Relaxed surfaces of SnCa3Te4 (Cmmm)

Miller indices refer to the conventional cell with roughly a = 12.8 Å, b = 9.0 Å, c = 4.5 Å. A slab's termination, or an adsorbate's site, needn't be the most stable one. Unless it was free, the lattice is the bulk crystal's, which may come from another functional.

A (021) slab (12 Ca, 4 Sn and 16 Te atoms), relaxed in r2SCAN:
32
Lattice="9.0498 0 0 -0.0042 9.0498 0 0 0 24.6278" pbc="T T F"
Te 2.236 2.237 7.456
Te 6.815 2.256 7.471
Te 2.252 6.816 7.471
Te 6.802 6.806 7.46
Ca 4.543 0.003 7.665
Ca 0.001 4.543 7.665
Sn 4.576 4.578 7.657
Ca 9.043 9.047 7.662
Sn 2.208 2.209 10.524
Ca 6.812 6.815 10.63
Te 0.011 0.011 10.747
Ca 6.813 2.268 10.65
Te 4.559 4.561 10.652
Ca 2.265 6.814 10.65
Te 4.547 0.01 10.766
Te 0.008 4.547 10.766
Te 2.298 2.299 13.881
Te 6.812 2.3 13.862
Te 2.297 6.813 13.862
Ca 4.546 0.042 13.978
Ca 0.04 4.546 13.978
Ca 4.543 4.545 13.998
Te 6.796 6.799 13.976
Sn 0.101 0.102 14.104
Ca 2.312 2.313 16.966
Ca 6.816 2.307 16.963
Ca 2.304 6.817 16.963
Sn 6.779 6.782 16.971
Te 0.073 0.073 17.172
Te 4.544 0.055 17.157
Te 0.053 4.544 17.157
Te 4.552 4.555 17.167

A (100) slab (6 Ca, 2 Sn and 8 Te atoms), relaxed in r2SCAN with the first 8 atoms held:
16
Lattice="4.517 0 0 0 9.0614 0 0 0 24.6235" pbc="T T F"
Sn 0 0 10.713
Te 2.259 2.273 10.713
Ca 0 4.531 10.713
Te 2.259 6.788 10.713
Te 0 0 13.916
Ca 2.259 2.265 13.913
Te 0 4.531 13.911
Ca 2.259 6.796 13.913
Te 0 0 7.455
Te 0 4.531 7.465
Ca 2.259 2.273 7.632
Ca 2.259 6.789 7.632
Ca 0 0 16.99
Sn 0 4.531 16.956
Te 2.259 2.241 17.073
Te 2.259 6.821 17.073
